Relaxed surfaces of Pr2Sn3Bi (Amm2)

Miller indices refer to the conventional cell with roughly a = 4.5 Å, b = 4.6 Å, c = 17.3 Å. A slab's termination, or an adsorbate's site, needn't be the most stable one. Unless it was free, the lattice is the bulk crystal's, which may come from another functional.

A (102) slab (4 Bi, 8 Pr and 12 Sn atoms), relaxed in RPBE with the first 10 atoms held:
24
Lattice="9.2368 0 0 2.3092 9.8279 0 0 0 23.5762" pbc="T T F"
Pr 2.309 3.025 10.376
Pr 6.928 3.025 10.376
Sn 4.618 9.496 11.18
Sn 9.237 9.496 11.18
Sn 4.618 5.758 11.788
Sn 9.237 5.758 11.788
Bi 4.618 2.678 12.735
Bi 9.237 2.678 12.735
Sn 2.309 8.509 13.21
Sn 6.928 8.509 13.21
Sn 9.237 9.19 8.103
Bi 4.613 5.022 8.818
Bi 9.24 4.984 8.803
Sn 4.623 0.775 9.345
Sn 9.226 0.784 9.347
Pr 2.3 7.192 9.916
Pr 6.935 7.186 9.909
Pr 2.33 5.132 14.046
Pr 6.91 5.132 14.039
Pr 2.379 0.927 14.312
Pr 6.843 0.89 14.34
Sn 4.618 7.43 14.937
Sn 9.238 7.48 15.01
Sn 4.616 3.133 15.691

A (102) slab (4 Bi, 8 Pr and 12 Sn atoms), relaxed in RPBE with the first 15 atoms held:
24
Lattice="9.2368 0 0 2.3092 9.8279 0 0 0 23.5762" pbc="T T F"
Sn 4.616 3.133 6.635
Sn 9.238 7.48 7.317
Sn 4.618 7.43 7.389
Pr 2.379 0.927 8.014
Pr 6.843 0.89 7.986
Pr 2.33 5.132 8.28
Pr 6.91 5.132 8.287
Sn 2.309 8.509 9.117
Sn 6.928 8.509 9.117
Bi 4.618 2.678 9.591
Bi 9.237 2.678 9.591
Sn 4.618 5.758 10.538
Sn 9.237 5.758 10.538
Sn 4.618 9.496 11.146
Sn 9.237 9.496 11.146
Pr 2.299 3.134 12.031
Pr 6.928 3.076 12.052
Pr 2.301 7.227 12.406
Pr 6.932 7.22 12.408
Sn 4.612 0.803 12.967
Sn 9.234 0.808 12.967
Bi 4.616 5.085 13.54
Bi 9.232 5.055 13.56
Sn 9.233 9.226 14.22

A (102) slab with O added as an adsorbate (4 Bi, 1 O, 8 Pr and 12 Sn atoms), relaxed in RPBE with the first 13 atoms held:
25
Lattice="9.2368 0 0 2.3092 9.8279 0 0 0 23.5762" pbc="T T F"
Sn 9.237 9.19 6.853
Bi 4.613 5.022 7.568
Bi 9.24 4.984 7.553
Sn 4.623 0.775 8.095
Sn 9.226 0.784 8.097
Pr 2.3 7.192 8.666
Pr 6.935 7.186 8.659
Pr 2.309 3.025 9.126
Pr 6.928 3.025 9.126
Sn 4.618 9.496 9.93
Sn 9.237 9.496 9.93
Sn 4.618 5.758 10.538
Sn 9.237 5.758 10.538
Bi 4.619 2.795 11.433
Bi 9.247 2.763 11.746
Sn 6.932 8.339 11.998
Sn 2.289 8.61 12.435
Pr 2.251 5.126 12.807
Pr 6.973 5.099 12.792
Pr 2.675 0.93 13.266
Pr 6.509 0.913 13.357
Sn 4.611 7.282 13.713
Sn 9.197 7.385 13.867
O 4.575 1.23 14.501
Sn 4.6 3.487 14.574

A (102) slab with O added as an adsorbate (4 Bi, 1 O, 8 Pr and 12 Sn atoms), relaxed in RPBE with the first 13 atoms held:
25
Lattice="9.2368 0 0 2.3092 9.8279 0 0 0 23.5762" pbc="T T F"
Sn 9.237 9.19 6.853
Bi 4.613 5.022 7.568
Bi 9.24 4.984 7.553
Sn 4.623 0.775 8.095
Sn 9.226 0.784 8.097
Pr 2.3 7.192 8.666
Pr 6.935 7.186 8.659
Pr 2.309 3.025 9.126
Pr 6.928 3.025 9.126
Sn 4.618 9.496 9.93
Sn 9.237 9.496 9.93
Sn 4.618 5.758 10.538
Sn 9.237 5.758 10.538
Bi 4.632 2.709 11.553
Bi 9.216 2.838 11.582
Sn 2.267 8.422 11.958
Sn 6.985 8.616 12.461
Pr 2.318 5.112 12.783
Pr 6.938 5.102 12.796
Pr 1.937 0.96 13.534
Pr 7.413 0.915 13.717
Sn 4.629 7.301 13.679
Sn 9.283 7.335 13.841
Sn 4.625 3.232 14.484
O 9.333 1.017 14.693

A (102) slab (4 Bi, 8 Pr and 12 Sn atoms), relaxed in RPBE with the first 13 atoms held:
24
Lattice="9.2368 0 0 2.3092 9.8279 0 0 0 23.5762" pbc="T T F"
Sn 9.237 9.19 6.853
Bi 4.613 5.022 7.568
Bi 9.24 4.984 7.553
Sn 4.623 0.775 8.095
Sn 9.226 0.784 8.097
Pr 2.3 7.192 8.666
Pr 6.935 7.186 8.659
Pr 2.309 3.025 9.126
Pr 6.928 3.025 9.126
Sn 4.618 9.496 9.93
Sn 9.237 9.496 9.93
Sn 4.618 5.758 10.538
Sn 9.237 5.758 10.538
Bi 4.613 2.77 11.435
Bi 9.228 2.84 11.767
Sn 6.907 8.418 12.228
Sn 2.294 8.503 12.26
Pr 2.321 5.118 12.843
Pr 6.904 5.107 12.835
Pr 2.39 0.92 13.033
Pr 6.814 0.887 13.066
Sn 4.592 7.365 13.811
Sn 9.23 7.417 13.89
Sn 4.61 3.085 14.415

A (102) slab with CO added as an adsorbate (4 Bi, 1 C, 1 O, 8 Pr and 12 Sn atoms), relaxed in RPBE with the first 13 atoms held:
26
Lattice="9.2368 0 0 2.3092 9.8279 0 0 0 23.5762" pbc="T T F"
Sn 9.237 9.19 6.853
Bi 4.613 5.022 7.568
Bi 9.24 4.984 7.553
Sn 4.623 0.775 8.095
Sn 9.226 0.784 8.097
Pr 2.3 7.192 8.666
Pr 6.935 7.186 8.659
Pr 2.309 3.025 9.126
Pr 6.928 3.025 9.126
Sn 4.618 9.496 9.93
Sn 9.237 9.496 9.93
Sn 4.618 5.758 10.538
Sn 9.237 5.758 10.538
Bi 4.609 2.762 11.441
Bi 9.26 2.808 11.776
Sn 6.9 8.36 12.009
Sn 2.281 8.536 12.337
Pr 2.273 5.112 12.815
Pr 6.956 5.094 12.773
Pr 2.503 0.894 13.126
Pr 6.708 0.889 13.163
Sn 4.592 7.25 13.702
Sn 9.156 7.438 13.871
Sn 4.627 3.349 14.418
C 4.869 0.233 14.728
O 6.251 9.766 15.418

A (102) slab with CO added as an adsorbate (4 Bi, 1 C, 1 O, 8 Pr and 12 Sn atoms), relaxed in RPBE with the first 15 atoms held:
26
Lattice="9.2368 0 0 2.3092 9.8279 0 0 0 23.5762" pbc="T T F"
Sn 4.616 3.133 6.635
Sn 9.238 7.48 7.317
Sn 4.618 7.43 7.389
Pr 2.379 0.927 8.014
Pr 6.843 0.89 7.986
Pr 2.33 5.132 8.28
Pr 6.91 5.132 8.287
Sn 2.309 8.509 9.117
Sn 6.928 8.509 9.117
Bi 4.618 2.678 9.591
Bi 9.237 2.678 9.591
Sn 4.618 5.758 10.538
Sn 9.237 5.758 10.538
Sn 4.618 9.496 11.146
Sn 9.237 9.496 11.146
Pr 6.923 3.099 12.036
Pr 2.311 3.139 12.113
Pr 6.931 7.247 12.403
Pr 2.303 7.252 12.4
Sn 9.212 0.829 12.921
Sn 4.636 0.803 12.959
Bi 4.631 5.118 13.556
Bi 9.217 5.091 13.566
Sn 9.243 9.241 14.238
C 2.32 2.713 14.695
O 2.316 2.54 15.835

A (102) slab with CO added as an adsorbate (4 Bi, 1 C, 1 O, 8 Pr and 12 Sn atoms), relaxed in RPBE with the first 15 atoms held:
26
Lattice="9.2368 0 0 2.3092 9.8279 0 0 0 23.5762" pbc="T T F"
Sn 4.616 3.133 6.635
Sn 9.238 7.48 7.317
Sn 4.618 7.43 7.389
Pr 2.379 0.927 8.014
Pr 6.843 0.89 7.986
Pr 2.33 5.132 8.28
Pr 6.91 5.132 8.287
Sn 2.309 8.509 9.117
Sn 6.928 8.509 9.117
Bi 4.618 2.678 9.591
Bi 9.237 2.678 9.591
Sn 4.618 5.758 10.538
Sn 9.237 5.758 10.538
Sn 4.618 9.496 11.146
Sn 9.237 9.496 11.146
Pr 2.303 3.124 12
Pr 6.926 3.076 12.042
Pr 2.296 7.237 12.416
Pr 6.949 7.227 12.501
Sn 4.596 0.831 12.979
Sn 9.282 0.843 12.951
Bi 4.593 5.055 13.537
Bi 9.257 5.025 13.553
Sn 9.266 9.367 14.227
C 6.832 7.073 15.135
O 6.768 6.991 16.281

A (113) slab (3 Bi, 6 Pr and 9 Sn atoms), relaxed in RPBE with the first 10 atoms held:
18
Lattice="6.4563 0 0 1.5008 9.9833 0 0 0 21.5808" pbc="T T F"
Pr 3.425 2.896 6.69
Sn 1.805 7.092 6.71
Sn 3.455 9.846 6.724
Sn 6.505 9.819 6.748
Bi 6.671 3.818 6.787
Pr 5.011 6.824 6.882
Pr 0.227 1.341 9.352
Sn 5.031 4.815 9.433
Sn 3.379 8.305 9.524
Sn 6.607 8.257 9.497
Bi 3.458 1.971 9.739
Pr 1.774 5.207 9.674
Sn 3.631 6.632 12.138
Pr 4.987 9.782 12.202
Sn 1.996 2.988 12.346
Sn 6.698 6.865 12.279
Pr 5.223 3.671 12.387
Bi 0.259 0.494 12.743

A (113) slab with O added as an adsorbate (3 Bi, 1 O, 6 Pr and 9 Sn atoms), relaxed in RPBE with the first 8 atoms held:
19
Lattice="6.4563 0 0 1.5008 9.9833 0 0 0 21.5808" pbc="T T F"
Bi 0.262 0.512 6.34
Sn 1.999 3.009 6.733
Pr 5.227 3.688 6.692
Sn 6.705 6.883 6.799
Sn 3.643 6.651 6.934
Pr 4.99 9.805 6.895
Bi 3.455 2.019 9.352
Pr 1.803 5.242 9.411
Sn 5.059 4.927 9.61
Sn 6.534 8.269 9.575
Pr 0.249 1.276 9.718
Sn 3.421 8.297 9.685
Bi 6.723 3.694 12.119
Pr 5.196 6.738 12.354
Sn 6.516 9.949 12.375
Pr 3.488 3.367 12.505
Sn 1.978 7.155 12.453
Sn 3.493 9.875 12.474
O 3.475 5.508 13.235

A (113) slab with O added as an adsorbate (3 Bi, 1 O, 6 Pr and 9 Sn atoms), relaxed in RPBE with the first 10 atoms held:
19
Lattice="6.4563 0 0 1.5008 9.9833 0 0 0 21.5808" pbc="T T F"
Pr 3.425 2.896 6.69
Sn 1.805 7.092 6.71
Sn 3.455 9.846 6.724
Sn 6.505 9.819 6.748
Bi 6.671 3.818 6.787
Pr 5.011 6.824 6.882
Pr 0.227 1.341 9.352
Sn 5.031 4.815 9.433
Sn 3.379 8.305 9.524
Sn 6.607 8.257 9.497
Bi 3.448 1.999 9.691
Pr 1.792 5.247 9.685
Pr 3.396 0.013 12.286
Sn 1.589 3.129 12.301
Sn 3.603 6.741 12.262
Sn 6.737 6.972 12.327
Pr 4.877 3.586 12.508
Bi 0.148 0.43 12.736
O 3.266 2.203 13.268

A (113) slab with CO added as an adsorbate (3 Bi, 1 C, 1 O, 6 Pr and 9 Sn atoms), relaxed in RPBE with the first 8 atoms held:
20
Lattice="6.4563 0 0 1.5008 9.9833 0 0 0 21.5808" pbc="T T F"
Bi 0.262 0.512 6.34
Sn 1.999 3.009 6.733
Pr 5.227 3.688 6.692
Sn 6.705 6.883 6.799
Sn 3.643 6.651 6.934
Pr 4.99 9.805 6.895
Bi 3.455 2.019 9.352
Pr 1.803 5.242 9.411
Sn 6.631 8.316 9.532
Sn 3.393 8.344 9.611
Pr 0.247 1.359 9.69
Sn 5.049 4.883 9.652
Bi 6.696 3.772 12.185
Pr 4.903 6.798 12.294
Sn 1.718 7.178 12.352
Sn 3.4 9.897 12.377
Sn 6.521 9.853 12.378
Pr 3.502 2.957 12.474
C 3.665 5.331 13.88
O 3.142 4.516 14.593

A (113) slab with CO added as an adsorbate (3 Bi, 1 C, 1 O, 6 Pr and 9 Sn atoms), relaxed in RPBE with the first 8 atoms held:
20
Lattice="6.4563 0 0 1.5008 9.9833 0 0 0 21.5808" pbc="T T F"
Bi 0.262 0.512 6.34
Sn 1.999 3.009 6.733
Pr 5.227 3.688 6.692
Sn 6.705 6.883 6.799
Sn 3.643 6.651 6.934
Pr 4.99 9.805 6.895
Bi 3.455 2.019 9.352
Pr 1.803 5.242 9.411
Sn 5.049 4.95 9.61
Sn 3.4 8.343 9.602
Sn 6.606 8.281 9.577
Pr 0.254 1.377 9.737
Pr 5.051 6.866 12.227
Bi 6.698 3.879 12.282
Sn 6.579 9.832 12.341
Pr 3.429 2.957 12.434
Sn 1.845 7.005 12.408
Sn 3.487 9.85 12.353
C 2.181 2.251 14.612
O 1.674 1.97 15.613

A (113) slab with CO added as an adsorbate (3 Bi, 1 C, 1 O, 6 Pr and 9 Sn atoms), relaxed in RPBE with the first 10 atoms held:
20
Lattice="6.4563 0 0 1.5008 9.9833 0 0 0 21.5808" pbc="T T F"
Pr 3.425 2.896 6.69
Sn 1.805 7.092 6.71
Sn 3.455 9.846 6.724
Sn 6.505 9.819 6.748
Bi 6.671 3.818 6.787
Pr 5.011 6.824 6.882
Pr 0.227 1.341 9.352
Sn 5.031 4.815 9.433
Sn 3.379 8.305 9.524
Sn 6.607 8.257 9.497
Bi 3.454 1.944 9.705
Pr 1.773 5.209 9.703
Sn 3.582 6.688 12.177
Pr 4.977 9.793 12.197
Sn 1.979 2.948 12.321
Sn 6.684 6.884 12.293
Pr 5.237 3.701 12.451
Bi 0.256 0.446 12.723
C 6.67 4.507 14.477
O 0.797 4.819 15.428

A (113) slab (3 Bi, 6 Pr and 9 Sn atoms), relaxed in RPBE with the first 8 atoms held:
18
Lattice="6.4563 0 0 1.5008 9.9833 0 0 0 21.5808" pbc="T T F"
Bi 0.262 0.512 6.34
Sn 1.999 3.009 6.733
Pr 5.227 3.688 6.692
Sn 6.705 6.883 6.799
Sn 3.643 6.651 6.934
Pr 4.99 9.805 6.895
Bi 3.455 2.019 9.352
Pr 1.803 5.242 9.411
Sn 5.05 4.936 9.624
Sn 6.603 8.284 9.578
Sn 3.397 8.358 9.645
Pr 0.24 1.374 9.731
Pr 5.075 6.862 12.234
Bi 6.682 3.833 12.289
Sn 6.525 9.849 12.344
Pr 3.436 2.971 12.374
Sn 1.869 7.052 12.386
Sn 3.467 9.888 12.401
